Relaxed structures: Fd-3m Ti2C(111) on P63mc AlN(0001)A

1 cell of Ti2C(111) on 4 of AlN(0001)A, with [01-1] along [11-20]; the film is strained by +1.9% and +1.9% in the plane and −0.9% along its normal. The learned potential PET-MAD placed the film on the substrate, for up to three pairs of terminations. DFT then relaxed up to 6 Å on each side of the interface, with the rest of the substrate held and the rest of the film rigid, and the same atoms of each slab alone.

The interface (36 Al, 12 C, 36 N and 24 Ti atoms), relaxed in r2SCAN+rVV10:
108
Lattice="6.2031 0 0 -3.1016 5.3721 0 0 0 50.4" pbc="T T F"
N 1.55 0.866 7.135
N -0.026 3.592 7.135
N 3.122 3.594 7.132
Al -1.552 4.475 7.582
Al 0.213 1.912 7.668
Al 2.885 1.915 7.667
Al 1.548 4.227 7.667
N -0.023 1.776 9.523
N 3.123 1.777 9.521
N 1.55 4.501 9.522
N -1.551 4.476 9.551
Al 1.55 0.866 10.097
Al 4.651 0.894 10.123
Al -0.026 3.595 10.097
Al 3.126 3.595 10.097
N 1.551 0.895 11.994
N 4.652 0.895 11.994
N 0 3.581 11.994
N 3.102 3.581 11.994
Al 0 1.791 12.582
Al 3.102 1.791 12.582
Al -1.551 4.477 12.582
Al 1.551 4.477 12.582
N 0 1.791 14.48
N 3.102 1.791 14.48
N -1.551 4.477 14.48
N 1.551 4.477 14.48
Al 1.551 0.895 15.068
Al 4.652 0.895 15.068
Al 0 3.581 15.068
Al 3.102 3.581 15.068
N 1.551 0.895 16.965
N 4.652 0.895 16.965
N 0 3.581 16.965
N 3.102 3.581 16.965
Al 0 1.791 17.554
Al 3.102 1.791 17.554
Al -1.551 4.477 17.554
Al 1.551 4.477 17.554
N 0 1.791 19.451
N 3.102 1.791 19.451
N -1.551 4.477 19.451
N 1.551 4.477 19.451
Al 1.551 0.895 20.04
Al 4.652 0.895 20.04
Al 0 3.581 20.04
Al 3.102 3.581 20.04
N 1.551 0.895 21.937
N 4.652 0.895 21.937
N 0 3.581 21.937
N 3.102 3.581 21.937
Al 0 1.791 22.526
Al 3.102 1.791 22.526
Al -1.551 4.477 22.526
Al 1.551 4.477 22.526
N 0 1.79 24.444
N 3.101 1.796 24.42
N -1.557 4.473 24.42
N 1.556 4.473 24.42
Al 1.567 0.885 25
Al 4.636 0.885 25
Al 0 3.599 25
Al 3.101 3.581 25.034
N 1.571 0.882 26.893
N 4.631 0.882 26.893
N 0 3.604 26.893
N 3.101 3.58 26.958
Al -0.001 1.789 27.322
Al 3.101 1.775 27.575
Al -1.538 4.483 27.575
Al 1.538 4.482 27.574
N -0.002 1.789 29.146
Ti 4.751 0.949 30.096
Ti 1.451 0.95 30.094
Ti 0 3.465 30.096
Ti 3.096 3.582 30.153
C 0 0.004 31.3
C -1.547 2.68 31.3
C 1.545 2.681 31.3
Ti 0.003 1.786 32.488
Ti 3.099 1.886 32.496
Ti -1.637 4.425 32.496
Ti 1.634 4.426 32.498
C 3.104 3.577 33.757
Ti 1.636 2.733 35.023
Ti 4.564 2.724 35.026
Ti 3.113 5.269 35.026
Ti 0.003 5.366 35.073
C 3.104 1.786 36.225
C -1.547 4.47 36.223
C 1.553 4.47 36.224
Ti 1.642 0.845 37.422
Ti 4.572 0.833 37.421
Ti 3.104 3.576 37.374
Ti -0.002 3.675 37.423
C 0.002 5.367 38.67
Ti 3.103 1.691 39.919
Ti -0.003 1.784 39.912
Ti -1.472 4.518 39.915
Ti 1.465 4.518 39.92
C 1.545 0.894 41.103
C 4.657 0.891 41.105
C -0.003 3.57 41.102
Ti -0.005 5.363 42.206
Ti 0 0.137 42.315
Ti -1.431 2.61 42.314
Ti 1.426 2.609 42.313
C -0.003 1.788 43.384

The strained slab of Fd-3m Ti2C(111) alone (12 C and 24 Ti atoms), relaxed in r2SCAN+rVV10:
36
Lattice="6.2031 0 0 -3.1016 5.3721 0 0 0 26.88" pbc="T T F"
Ti 1.434 0.947 6.777
Ti 4.76 0.945 6.773
Ti -0.003 3.441 6.774
Ti 3.093 3.57 6.83
C 1.543 2.672 7.937
C 4.649 2.672 7.933
C 3.096 5.362 7.936
Ti -0.005 1.778 9.1
Ti 3.096 1.884 9.141
Ti -1.648 4.41 9.14
Ti 1.637 4.412 9.141
C 3.097 3.568 10.41
Ti 1.63 2.725 11.667
Ti 4.558 2.716 11.669
Ti 3.107 5.26 11.67
Ti -0.003 5.358 11.717
C 3.098 1.777 12.868
C -1.554 4.461 12.867
C 1.547 4.462 12.868
Ti 3.098 3.567 14.018
Ti 1.636 0.837 14.066
Ti 4.565 0.824 14.065
Ti -0.008 3.667 14.067
C -0.004 5.359 15.314
Ti 3.096 1.682 16.562
Ti -0.01 1.776 16.556
Ti -1.479 4.51 16.559
Ti 1.459 4.509 16.564
C 1.538 0.885 17.747
C 4.65 0.882 17.749
C -0.009 3.561 17.746
Ti -0.012 5.355 18.85
Ti -0.006 0.128 18.959
Ti -1.438 2.602 18.958
Ti 1.419 2.6 18.957
C -0.009 1.779 20.028

The interface (36 Al, 12 C, 36 N and 24 Ti atoms), relaxed in r2SCAN+rVV10:
108
Lattice="6.2031 0 0 -3.1016 5.3721 0 0 0 50.4" pbc="T T F"
N 1.55 0.866 7.606
N -0.026 3.592 7.606
N 3.122 3.594 7.603
Al 0.213 1.912 8.139
Al 2.885 1.915 8.138
Al 1.548 4.227 8.138
Al -1.552 4.475 8.053
N -0.023 1.776 9.994
N 3.123 1.777 9.992
N -1.551 4.476 10.022
N 1.55 4.501 9.993
Al 1.55 0.866 10.568
Al 4.651 0.894 10.594
Al -0.026 3.595 10.568
Al 3.126 3.595 10.568
N 1.551 0.895 12.465
N 4.652 0.895 12.465
N 0 3.581 12.465
N 3.102 3.581 12.465
Al 0 1.791 13.053
Al 3.102 1.791 13.053
Al -1.551 4.477 13.053
Al 1.551 4.477 13.053
N 0 1.791 14.951
N 3.102 1.791 14.951
N -1.551 4.477 14.951
N 1.551 4.477 14.951
Al 1.551 0.895 15.539
Al 4.652 0.895 15.539
Al 0 3.581 15.539
Al 3.102 3.581 15.539
N 1.551 0.895 17.436
N 4.652 0.895 17.436
N 0 3.581 17.436
N 3.102 3.581 17.436
Al 0 1.791 18.025
Al 3.102 1.791 18.025
Al -1.551 4.477 18.025
Al 1.551 4.477 18.025
N 0 1.791 19.922
N 3.102 1.791 19.922
N -1.551 4.477 19.922
N 1.551 4.477 19.922
Al 1.551 0.895 20.511
Al 4.652 0.895 20.511
Al 0 3.581 20.511
Al 3.102 3.581 20.511
N 1.551 0.895 22.408
N 4.652 0.895 22.408
N 0 3.581 22.408
N 3.102 3.581 22.408
Al 0 1.791 22.997
Al 3.102 1.791 22.997
Al -1.551 4.477 22.997
Al 1.551 4.477 22.997
N 0 1.791 24.86
N 3.102 1.808 24.913
N -1.566 4.468 24.913
N 1.566 4.468 24.913
Al 1.54 0.901 25.452
Al 4.663 0.902 25.453
Al 0 3.569 25.453
Al 3.101 3.581 25.56
N 1.519 0.913 27.315
N 4.684 0.914 27.316
N 0 3.544 27.316
N 3.101 3.581 27.684
Al 0.001 1.79 27.943
Al 3.101 1.641 28.023
Al -1.422 4.551 28.023
Al 1.421 4.551 28.023
C 3.1 0.001 29.466
N 0.005 1.787 29.841
Ti 1.594 0.87 30.731
Ti 4.604 0.872 30.734
Ti -0.003 3.635 30.734
Ti 3.102 3.581 30.875
C 3.099 1.796 31.944
C -1.556 4.476 31.944
C 1.553 4.476 31.942
Ti 3.098 0.002 33.066
Ti 1.631 2.735 33.172
Ti 4.566 2.735 33.172
Ti 3.1 5.278 33.171
C 3.099 3.584 34.416
Ti -0.002 1.792 35.725
Ti 3.093 1.893 35.678
Ti -1.633 4.423 35.678
Ti 1.636 4.434 35.676
C 6.2 0.002 36.876
C 1.55 2.689 36.877
C 4.65 2.687 36.875
Ti 3.1 3.584 38.026
Ti 1.458 0.942 38.073
Ti 4.735 0.952 38.075
Ti 0.004 3.484 38.074
C -0.001 1.793 39.317
Ti 3.096 0.003 40.58
Ti -0.002 0.1 40.57
Ti -1.47 2.643 40.569
Ti 1.466 2.639 40.572
C 1.547 0.896 41.767
C 4.647 0.897 41.763
C -0.001 3.584 41.768
Ti 3.099 1.698 42.893
Ti -0.008 1.789 42.874
Ti -1.475 4.523 42.891
Ti 1.471 4.526 42.888

The strained slab of Fd-3m Ti2C(111) alone (12 C and 24 Ti atoms), relaxed in r2SCAN+rVV10:
36
Lattice="6.2031 0 0 -3.1016 5.3721 0 0 0 26.88" pbc="T T F"
C 3.101 0.002 6.822
Ti 1.669 0.828 7.896
Ti 4.531 0.828 7.897
Ti -0.002 3.722 7.896
Ti 3.1 3.583 7.981
C 3.1 1.793 9.096
C -1.553 4.477 9.096
C 1.551 4.478 9.095
Ti 3.099 0.002 10.298
Ti 1.637 2.739 10.298
Ti 4.562 2.738 10.299
Ti 3.101 5.272 10.299
C 3.099 3.583 11.551
Ti 3.089 1.893 12.814
Ti -1.637 4.422 12.814
Ti 1.632 4.434 12.812
Ti -0.005 1.792 12.861
C 6.197 0.002 14.012
C 1.546 2.689 14.013
C 4.646 2.687 14.011
Ti 1.454 0.941 15.209
Ti 4.731 0.952 15.211
Ti 0.001 3.484 15.21
Ti 3.096 3.584 15.162
C -0.005 1.793 16.453
Ti 3.092 0.003 17.716
Ti -0.006 0.099 17.706
Ti -1.474 2.643 17.705
Ti 1.462 2.639 17.708
C 1.543 0.896 18.903
C 4.643 0.896 18.899
C -0.005 3.584 18.904
Ti 3.096 1.698 20.029
Ti -0.012 1.789 20.01
Ti -1.479 4.523 20.027
Ti 1.467 4.526 20.024

The interface (36 Al, 12 C, 36 N and 24 Ti atoms), relaxed in r2SCAN+rVV10:
108
Lattice="6.2031 0 0 -3.1016 5.3721 0 0 0 50.4" pbc="T T F"
Al 4.652 2.683 7.113
N 4.652 1.018 7.954
N -0.111 3.517 7.957
N 3.21 3.516 7.957
N 1.548 0.893 8.198
Al 1.549 4.474 8.356
Al 0.085 1.739 8.714
Al 3.015 1.738 8.714
Al -1.552 4.575 8.714
N 1.549 4.475 10.371
N -0.009 1.795 10.578
N 3.11 1.794 10.578
N -1.552 4.465 10.578
Al 1.55 0.893 11.131
Al 4.651 0.88 11.114
Al 0.01 3.589 11.114
Al 3.088 3.586 11.112
N 1.551 0.895 13.008
N 4.652 0.895 13.008
N 0 3.581 13.008
N 3.102 3.581 13.008
Al 0 1.791 13.596
Al 3.102 1.791 13.596
Al -1.551 4.477 13.596
Al 1.551 4.477 13.596
N 0 1.791 15.494
N 3.102 1.791 15.494
N -1.551 4.477 15.494
N 1.551 4.477 15.494
Al 1.551 0.895 16.082
Al 4.652 0.895 16.082
Al 0 3.581 16.082
Al 3.102 3.581 16.082
N 1.551 0.895 17.98
N 4.652 0.895 17.98
N 0 3.581 17.98
N 3.102 3.581 17.98
Al 0 1.791 18.568
Al 3.102 1.791 18.568
Al -1.551 4.477 18.568
Al 1.551 4.477 18.568
N 0 1.791 20.466
N 3.102 1.791 20.466
N -1.551 4.477 20.466
N 1.551 4.477 20.466
Al 1.551 0.895 21.054
Al 4.652 0.895 21.054
Al 0 3.581 21.054
Al 3.102 3.581 21.054
N 1.551 0.895 22.951
N 4.652 0.895 22.951
N 0 3.581 22.951
N 3.102 3.581 22.951
Al -0.011 1.797 23.542
Al 3.113 1.798 23.54
Al -1.552 4.463 23.54
Al 1.551 4.476 23.543
N -0.015 1.799 25.444
N 3.118 1.801 25.436
N -1.552 4.457 25.436
N 1.551 4.476 25.429
Al 1.556 0.892 25.893
Al 4.647 0.86 26.074
Al 0.028 3.603 26.074
Al 3.072 3.598 26.087
N 1.561 0.889 27.761
N 4.655 0.913 27.962
N -0.015 3.569 27.962
N 3.122 3.569 27.971
Al 0.03 1.773 28.176
Al 3.081 1.773 28.246
Al -1.546 4.503 28.246
Ti 4.724 0.921 30.123
Ti 0.013 3.506 30.123
Ti 3.073 3.597 30.177
Ti 1.487 0.931 30.29
C 4.636 2.694 31.326
C 6.173 0.014 31.37
C 1.522 2.705 31.37
Ti -0.048 1.818 32.519
Ti 1.601 4.447 32.529
Ti 3.08 1.925 32.563
Ti -1.678 4.426 32.561
C 3.06 3.607 33.814
Ti 3.07 0.022 35.125
Ti 1.601 2.761 35.075
Ti 4.529 2.752 35.078
Ti 3.078 5.296 35.078
C 3.069 1.814 36.277
C -1.583 4.497 36.275
C 1.518 4.498 36.276
Ti 3.069 3.604 37.426
Ti 1.607 0.873 37.474
Ti 4.536 0.861 37.473
Ti -0.038 3.703 37.475
C 3.068 0.023 38.722
Ti 3.067 1.718 39.971
Ti -0.039 1.812 39.964
Ti -1.508 4.546 39.967
Ti 1.43 4.545 39.972
C 1.51 0.921 41.155
C 4.621 0.918 41.157
C -0.038 3.597 41.154
Ti 3.061 0.019 42.258
Ti -0.035 0.164 42.367
Ti -1.466 2.638 42.366
Ti 1.39 2.636 42.365
C -0.038 1.815 43.436
